Relaxed structures: amorphous Al40Ga38In22 oxide

A learned potential made each cell by melting and quenching, and DFT then relaxed it at 0 K.

A cell of the glass, with its volume free (Al16Ga15In9O60), relaxed in r2SCAN+rVV10:
100
Lattice="10.5252 0 0 0 10.5252 0 0 0 10.5252" pbc="T T T"
O 2.962 4.169 0.052
Ga 9.757 5.981 0.061
In 7.028 8.471 0.153
Al 1.264 3.999 0.385
O 1.223 2.212 0.48
O 6.943 0.679 0.662
O 7.918 4.388 0.669
Al 0.648 8.873 0.788
O 2.383 9.374 0.983
O 8.435 6.886 1.144
O 5.166 9.021 1.056
Al 6.754 5.708 1.302
O 3.996 1.558 1.445
Al 4.064 3.458 1.373
O 0.554 5.289 1.405
O 9.13 1.129 1.48
O 5.218 4.756 1.933
Ga 0.223 1.758 1.955
O 7.77 9.29 2.026
Ga 2.891 0.278 2.196
Al 8.514 3.599 2.151
O 0.056 8.426 2.322
Al 7.654 0.723 2.478
Al 8.931 8.037 2.477
O 7.256 2.498 2.602
O 2.708 3.715 2.653
O 6.327 6.853 2.721
O 10.095 3.226 2.849
O 1.264 0.645 2.935
In 5.842 8.935 3.046
In 1.537 5.462 3.184
O 3.153 6.867 3.153
O 8.072 4.791 3.399
Ga 4.749 5.919 3.408
O 6.227 0.346 3.628
O 3.769 10.126 3.702
O 4.859 2.701 3.822
O 8.722 0.391 4.061
Ga 6.535 3.476 4.063
O 8.566 7.648 4.126
Al 3.284 3.3 4.287
Ga 7.407 6.21 4.42
Al 4.713 1.03 4.467
In 2.964 8.354 4.65
In 0.14 0.198 4.696
O 5.836 5.164 4.731
O 0.21 5.488 4.731
O 5.15 7.99 4.78
In 9.555 3.719 5.005
O 3.025 4.855 5.024
O 1.001 8.873 5.11
O 3.041 1.821 5.238
O 7.691 2.75 5.309
Ga 7.499 0.839 5.461
O 0.387 2.119 5.481
In 10.073 7.293 5.583
O 5.634 1.141 5.955
O 8.302 5.983 6.073
O 7.215 9.516 6.3
Ga 5.744 8.495 6.44
O 3.203 7.358 6.518
Ga 1.895 2.319 6.681
Ga 2.694 5.554 6.741
O 8.839 0.738 6.912
O 4.371 9.631 7.122
O 9.429 3.681 7.204
O 9.648 8.561 7.245
O 0.871 6.485 7.326
O 1.719 4.066 7.351
Ga 4.849 0.905 7.589
Al 8.386 9.696 7.582
Al 7.677 5.982 7.697
O 6.306 7.24 7.701
Al 9.662 2.022 7.764
Al 3.234 8.498 7.846
O 0.804 1.492 7.98
O 3.441 2.117 7.983
Ga 0.05 4.903 7.952
O 3.997 5.259 8.148
O 6.566 4.839 8.433
Ga 0.351 7.944 8.447
O 1.772 9.188 8.449
O 6.145 1.323 8.775
O 9.062 6.218 8.757
Al 5.273 6.3 8.867
Ga 3.812 3.637 9.004
O 4.029 7.75 9.248
O 8.856 1.952 9.349
O 8.088 9.619 9.33
In 7.163 3.178 9.48
In 1.718 0.615 9.557
O 3.846 0.048 9.702
O 0.104 4.469 9.711
O 0.393 7.496 10.222
O 5.149 3.092 10.331
Al 8.72 0.503 10.387
O 6.112 6.583 10.414
O 10.48 10.222 10.382
Ga 5.278 1.11 10.519
Al 3.817 8.966 10.515

A cell of the glass, with its volume free (Al16Ga15In9O60), relaxed in r2SCAN+rVV10:
100
Lattice="10.5147 0 0 0 10.5147 0 0 0 10.5147" pbc="T T T"
O 7.562 7.237 0.309
Al 7.814 0.282 0.354
O 8.897 4.985 0.355
Ga 5.526 2.891 0.542
In 3.756 5.848 0.64
O 4.424 1.375 0.665
O 2.54 7.583 0.656
Ga 6.045 8.264 0.748
Al 2.341 9.307 0.72
Al 2.936 2.415 0.822
O 0.658 9.816 1.017
O 3.987 3.835 1.077
O 10.165 7.367 1.081
Ga 8.689 3.328 1.173
O 6.47 10.002 1.427
Al 8.68 6.446 1.52
O 6.889 3.304 1.682
O 8.874 0.076 1.866
O 5.108 7.214 1.882
O 2.078 1.643 2.139
Al 9.76 8.969 2.08
O 3.199 9.461 2.229
O 9.967 3.017 2.412
O 8.421 7.893 2.658
In 0.06 1.081 2.838
O 3.029 5.984 2.837
O 8.539 5.334 2.91
Ga 3.639 7.75 2.931
Ga 6.464 0.049 3.216
Ga 3.058 0.488 3.197
In 6.656 4.52 3.415
O 0.085 9.515 3.521
O 4.74 0.598 3.905
O 7.001 1.66 4.02
O 4.767 3.805 3.963
Al 3.23 4.791 4.11
Al 7.572 7.704 4.146
In 9.966 4.192 4.211
O 1.753 3.866 4.428
O 6.295 6.433 4.435
O 6.762 9.228 4.405
O 1.833 0.572 4.614
O 3.81 8.378 4.65
O 10.301 2.141 4.944
Ga 5.414 2.309 4.971
O 7.822 3.845 5.061
Ga 1.686 2.308 5.457
In 0.426 9.669 5.522
O 3.486 5.766 5.575
Ga 4.878 7.118 5.57
In 8.348 1.736 5.668
O 3.68 1.932 5.716
O 8.318 7.534 5.738
O 9.804 5.324 5.953
In 4.207 10.267 5.966
O 9.125 10.34 6.208
In 7.648 5.584 6.276
O 0.863 7.88 6.512
O 6.279 0.646 6.55
In 7.337 9.285 6.575
O 5.721 3.158 6.777
O 5.192 8.627 6.793
Al 0.086 6.393 7.034
O 5.566 6.118 7.126
O 2.27 10.165 7.095
Al 3.129 5.746 7.283
O 1.879 2.626 7.356
Ga 3.941 2.777 7.368
O 1.438 5.417 7.621
O 8.3 2.106 7.718
Ga 2.079 8.495 7.83
Ga 6.487 1.843 8.111
O 3.415 7.305 8.061
O 3.759 4.401 8.233
O 7.536 4.93 8.248
O 4.186 1.175 8.333
O 7.1 8.031 8.25
Al 5.286 7.621 8.425
Al 5.709 4.845 8.486
Ga 2.178 1.053 8.577
O 9.584 6.607 8.631
O 0.26 0.807 8.752
Al 9.563 2.091 8.889
O 10.233 3.719 8.86
Al 1.536 4.019 8.851
Al 9.009 4.967 9.13
O 0.888 8.366 9.231
O 5.935 3.275 9.341
Al 8.359 7.808 9.362
O 6.496 0.67 9.632
O 5.238 6.158 9.652
Al 4.716 0.18 9.816
O 2.081 2.567 9.834
O 5.068 8.895 9.791
Ga 0.001 9.883 9.817
O 8.736 9.494 9.879
O 2.835 10.278 9.879
O 1.744 5.224 10.225
Ga 0.987 6.857 10.446
O 8.743 1.881 10.457

A cell of the glass, with its volume free (Al16Ga15In9O60), relaxed in r2SCAN+rVV10:
100
Lattice="10.5158 0 0 0 10.5158 0 0 0 10.5158" pbc="T T T"
O 0.226 9.066 0.072
O 9.349 6.324 0.164
In 0.231 0.798 0.324
Al 7.689 9.806 0.275
O 8.689 0.77 0.368
In 4.675 1.05 0.414
O 6.164 2.5 0.464
Ga 4.525 8.575 0.577
O 2.718 7.88 0.757
Al 9.66 7.951 0.887
Al 8.039 5.527 1.149
O 1.427 5.496 1.23
O 8.875 3.976 1.256
O 0.843 2.622 1.385
O 3.557 2.503 1.52
O 8.159 8.6 1.555
In 7.743 2.23 1.737
Ga 0.131 4.215 1.791
O 4.186 10.031 1.776
O 1.519 0.32 1.931
O 4.703 4.83 1.978
Al 1.808 7.067 2.022
O 5.438 7.717 2.041
Al 2.13 1.951 2.445
O 0.136 7.559 2.37
O 7.075 0.265 2.504
O 7.748 5.95 2.776
Al 4.416 3.295 2.879
Ga 6.44 9.035 2.911
Ga 4.74 6.321 3.023
O 6.052 2.916 3.384
O 2.854 6.557 3.375
Al 0.867 0.058 3.522
O 8.86 2.07 3.583
O 0.392 4.439 3.622
Ga 3.788 10.106 3.584
O 3.568 1.41 3.772
O 9.794 10.038 3.775
Al 8.237 0.342 3.858
In 9.358 7.921 4.018
O 1.144 1.77 4.123
O 2.098 9.468 4.122
O 3.216 3.769 4.172
Ga 2.005 5.121 4.329
Ga 7.474 5.225 4.423
O 7.592 8.98 4.408
O 5.217 9.379 4.441
O 5.713 5.998 4.588
Ga 10.169 2.843 4.74
Al 6.301 2.463 5.036
O 8.811 6.241 5.144
O 7.185 0.896 5.251
Ga 3.012 2.115 5.49
O 7.269 3.808 5.68
O 10.459 8.028 5.836
O 1.484 5.965 5.893
Al 6.478 9.49 5.891
O 4.865 2.378 6.096
O 10.214 4.141 6.127
In 1.666 9.236 6.138
Al 10.19 5.971 6.204
O 9.889 1.589 6.323
Ga 5.575 6.293 6.396
O 2.557 0.584 6.593
Al 8.323 0.963 6.702
O 3.322 8.146 6.783
O 6.009 8.007 6.903
O 8.11 9.772 6.876
O 2.425 3.167 7.03
O 4.047 5.41 6.957
Ga 2.617 6.523 7.231
O 5.424 10.349 7.202
O 6.923 5.673 7.5
Al 7.279 3.879 7.603
O 7.324 1.98 7.67
Ga 5.5 1.597 7.767
In 0.28 2.958 7.779
Al 3.886 3.832 7.832
In 9.52 8.587 7.777
O 9.732 6.477 7.871
Ga 4.526 8.938 8.003
O 0.891 9.322 8.085
O 5.602 3.6 8.32
Al 2.537 0.765 8.363
O 8.728 3.961 8.584
O 4 1.678 8.921
O 1.933 6.799 8.922
In 6.834 7.152 8.972
O 1.071 1.442 9.061
Al 9.619 5.318 9.182
O 3.176 9.79 9.231
O 0.586 4.4 9.316
O 4.873 7.715 9.413
O 3.491 4.453 9.482
O 8.228 8.61 9.484
Ga 1.771 8.558 9.646
Ga 2.001 5.278 10.022
In 5.275 4.277 10.484
O 6.773 5.682 10.485
O 5.96 9.922 10.454

A cell of the glass, with its volume free (Al16Ga16In8O60), relaxed in r2SCAN+rVV10:
100
Lattice="10.5697 0 0 0 10.5697 0 0 0 10.5697" pbc="T T T"
O 4.12 0.333 0.018
In 9.799 2.793 0.206
O 7.64 7.536 0.361
O 3.003 4.482 0.526
O 4.006 6.969 0.543
Al 8.802 8.833 0.585
Al 4.67 5.248 0.686
O 7.722 10.271 0.81
O 5.742 3.691 1.125
Ga 2.393 7.621 1.083
O 1.991 9.427 1.069
In 5.756 8.005 1.25
O 0.716 3.152 1.651
O 8.373 2.481 1.782
Ga 3.541 10.556 1.79
Ga 2.559 3.37 1.953
O 9.731 8.591 2.017
O 3.704 1.925 2.166
Al 8.155 0.75 2.277
O 10.147 0.779 2.296
O 5.305 5.975 2.308
Ga 7.148 3.752 2.359
Ga 0.658 9.802 2.406
O 4.932 9.46 2.473
O 6.39 0.988 2.878
O 7.918 5.309 2.915
O 2.314 7.094 2.929
Al 0.049 2.301 3.058
O 2.297 10.494 3.229
O 7.058 8.062 3.256
Ga 5.103 2.203 3.384
O 3.193 4.402 3.396
Al 3.76 6.084 3.377
Al 6.364 9.853 3.638
Al 6.535 6.394 3.69
Al 8.914 8.518 3.673
O 8.207 10.177 3.654
O 1.577 2.452 3.991
O 6.168 3.592 3.962
Ga 9.447 5.014 3.973
O 0.756 5.154 3.983
Al 0.856 7.072 4.046
O 9.608 6.909 4.1
O 0.268 9.013 4.092
O 9.49 2.97 4.218
Al 2.534 1.046 4.491
O 4.818 6.837 4.504
Al 1.922 4.079 4.789
O 4.144 1.599 4.856
O 7.029 6.137 5.381
O 5.973 9.962 5.386
O 9.219 4.827 5.828
O 1.152 7.225 5.75
O 8.74 8.677 5.793
In 10.547 10.037 5.849
In 7.086 4.097 5.933
O 2.972 4.977 5.907
O 1.838 0.528 6.006
Ga 9.848 2.984 6.15
Ga 5.333 6.615 6.249
O 1.094 3.296 6.415
O 6.917 2.117 6.515
In 9.647 6.857 6.478
In 5.165 1.037 6.588
Ga 7.202 9.297 6.599
O 9.624 1.16 6.745
Ga 2.18 6.35 7.021
O 5.521 4.896 7.099
O 3.787 7.299 7.167
Ga 1.899 1.871 7.3
Ga 3.872 4.202 7.409
O 6.154 7.938 7.384
O 3.678 2.391 7.549
O 0.215 9.235 7.7
O 8.785 3.371 7.752
Al 8.061 1.659 7.938
O 4.313 10.305 7.998
O 7.393 10.472 8.02
O 0.573 6.473 8.077
O 8.562 6.207 8.197
Al 4.34 8.507 8.309
O 2.801 5.165 8.518
Al 9.324 4.73 8.794
Ga 10.381 0.031 8.872
O 1.57 0.922 8.905
In 6.878 6.9 9.113
Ga 0.845 8.011 9.123
O 2.645 8.761 9.108
O 6.628 2.066 9.195
Al 3.014 10.497 9.282
O 9.257 1.329 9.423
O 0.294 4.178 9.547
O 5.522 8.622 9.722
O 5.689 5.311 9.774
In 6.184 0.114 9.869
Al 1.745 5.13 9.899
Ga 6.612 3.678 10.027
O 10.129 9.121 10.039
O 8.341 4.288 10.227
O 1.232 6.718 10.562

A cell of the glass, with its volume free (Al16Ga15In9O60), relaxed in r2SCAN+rVV10:
100
Lattice="10.5489 0 0 0 10.5489 0 0 0 10.5489" pbc="T T T"
O 5.691 4.806 0.09
O 1.004 0.102 0.211
O 10.17 4.316 0.394
Ga 4.525 6.158 0.519
O 0.507 7.541 0.515
Al 1.947 1.556 0.561
O 5.722 10.255 0.616
Al 7.543 8.083 0.725
O 5.814 7.779 0.831
O 3.333 8.871 1.108
Ga 1.534 9.074 1.054
O 8.7 9.428 1.063
In 1.071 5.566 1.174
O 8.954 1.88 1.271
Ga 5.777 3.557 1.589
O 3.287 1.224 1.666
O 1.246 2.661 1.816
Ga 5.016 0.699 1.956
Ga 9.95 3.281 2.039
O 8.253 7.133 1.989
O 4.326 6.206 2.396
O 4.072 3.625 2.531
O 6.195 1.962 2.571
O 7.166 4.369 2.569
Ga 9.486 8.62 2.608
O 0.762 9.274 2.678
O 9.944 5.086 2.836
Al 2.681 2.399 2.913
In 4.453 8.182 2.928
In 8.06 1.083 3.013
Al 8.267 5.746 3.05
O 1.844 5.821 3.061
O 5.179 10.041 3.284
Al 3.392 5.006 3.533
O 9.193 10.143 3.717
O 9.243 2.697 3.763
O 9.827 7.369 4.033
O 2.158 0.961 4.161
Al 0.464 6.041 4.204
O 2.813 8.656 4.198
Al 1.512 9.814 4.206
O 2.396 3.498 4.31
O 7.286 8.517 4.535
In 6.88 3.575 4.58
O 7.497 5.659 4.688
O 6.945 1.406 5
O 3.879 5.731 5.117
O 4.982 7.981 5.212
In 5.962 10.017 5.171
Al 2.057 2.199 5.428
Ga 9.84 3.164 5.431
Al 3.205 7.464 5.44
In 9.134 8.892 5.399
O 10.457 4.861 5.452
Ga 6.604 7.062 5.529
O 1.503 6.822 5.567
O 5.183 3.494 5.804
O 0.598 9.478 5.778
O 0.5 2.034 6.231
O 4.598 0.479 6.443
O 8.288 3.22 6.417
Al 4.545 4.975 6.643
O 8.003 10.292 6.698
Ga 7.639 1.543 6.772
O 2.927 2.376 6.935
Al 4.712 2.254 6.988
O 5.951 5.999 7.047
O 8.036 7.685 6.955
In 0.89 5.614 7.101
O 3.244 8.415 7.071
Al 0.97 9.189 7.485
Al 3.64 10.089 7.562
O 3.091 5.598 7.651
O 1.959 0.035 7.914
O 6.227 1.905 7.997
Ga 1.267 1.908 8.074
In 7.7 5.987 8.19
Ga 8.136 9.149 8.195
O 4.629 3.784 8.277
O 1.05 3.945 8.339
Al 3.047 7.199 8.364
O 1.313 7.592 8.391
O 9.815 5.839 8.518
O 10.01 9.192 8.511
O 10.072 1.943 8.946
O 7.805 4.092 9.04
O 4.643 10.011 8.993
Ga 2.872 4.063 9.096
Ga 9.752 3.818 9.236
Al 6.109 3.573 9.328
O 7.687 10.525 9.325
Ga 10.166 7.482 9.432
Ga 6.019 0.717 9.606
O 2.46 2.276 9.618
O 4.173 7.406 9.619
O 8.113 7.632 9.618
In 9.458 0.478 10.384
O 5.793 2.329 10.521
O 2.805 5.261 10.532
Al 4.688 8.924 10.483

A cell of the glass, with its volume free (Al16Ga15In9O60), relaxed in r2SCAN+rVV10:
100
Lattice="10.5397 0 0 0 10.5397 0 0 0 10.5397" pbc="T T T"
Al 6.542 0.283 0.44
In 6.945 6.025 0.563
O 1.856 1.434 0.755
Ga 1.484 3.288 0.85
O 8.056 4.26 0.832
O 8.179 7.861 0.794
O 0.641 8.878 0.786
Ga 0.238 0.228 0.907
Ga 3.5 0.645 1.237
Al 6.611 3.252 1.189
Ga 3.373 5.927 1.328
Ga 9.996 7.432 1.29
Ga 2.452 8.523 1.27
O 5.131 6.377 1.604
O 7.005 1.628 1.682
O 2.948 4.129 1.684
O 6.031 9.837 1.905
O 0.109 3.292 2.104
Ga 9.226 4.544 2.239
O 10.084 0.717 2.483
O 5.681 4.014 2.507
O 10.273 6.003 2.525
O 2.435 7.111 2.471
O 2.864 9.877 2.505
O 4.304 1.563 2.647
In 7.253 8.274 2.692
O 7.462 6.133 2.751
Ga 5.95 0.76 3.02
O 9.538 8.27 3.045
Ga 4.048 3.379 3.104
Al 5.736 5.869 3.403
Al 0.193 2.2 3.532
O 8.383 3.735 3.677
O 1.802 1.499 3.8
O 3.982 5.568 4.092
O 5.738 7.645 4.056
In 9.518 10.021 4.139
Al 2.469 10.314 4.198
Ga 2.855 7.029 4.269
Ga 10.181 6.957 4.275
O 7.464 9.662 4.338
O 6.192 1.509 4.698
Ga 7.804 2.296 4.69
O 9.458 1.519 4.756
O 0.917 9.909 4.922
O 3.87 3.034 4.957
Al 7.965 4.809 5.049
O 6.285 5.103 4.981
O 1.278 6.367 4.989
O 0.69 3.453 5.056
O 3.16 8.638 5.089
Al 6.384 8.64 5.358
Ga 2.223 2.294 5.453
O 9.372 5.719 5.497
O 3.326 0.543 5.639
O 9.759 8.262 5.769
In 4.463 4.689 6.046
Ga 5.07 1.079 6.23
O 8.005 3.401 6.191
Al 0.787 5.063 6.154
O 5.399 9.775 6.235
Al 0.366 9.402 6.501
O 6.906 7.514 6.618
Al 3.62 9.354 6.689
In 9.894 2.241 6.816
O 2.489 4.652 6.928
O 9.924 0.156 7.138
O 1.568 1.984 7.23
In 8.848 7.09 7.315
O 5.473 2.269 7.586
O 0.122 4.033 7.561
O 1.718 9.133 7.639
O 0.392 6.394 7.713
O 5.497 5.091 7.767
Ga 5.705 6.897 7.919
O 4.226 8.058 7.985
O 3.874 0.052 8.093
Al 1.851 3.56 8.214
In 7.225 3.614 8.216
O 8.482 1.883 8.402
O 8.513 5.258 8.551
O 8.874 8.822 8.57
Al 9.107 0.199 8.787
In 2.039 0.663 8.849
Al 10.238 5.163 9.001
In 1.351 7.601 9.116
O 3.092 2.699 9.17
Al 4.435 9.365 9.243
Al 4.785 2.354 9.259
O 6.744 7.116 9.396
O 0.139 0.485 9.634
O 0.986 4.076 9.796
Al 7.64 8.679 9.817
O 6.042 9.486 9.8
O 5.987 3.443 10.043
O 10.404 6.513 10.233
O 3.15 9.696 10.446
O 8.179 10.439 10.354
O 4.939 1.117 10.537
O 2.835 7.066 10.471
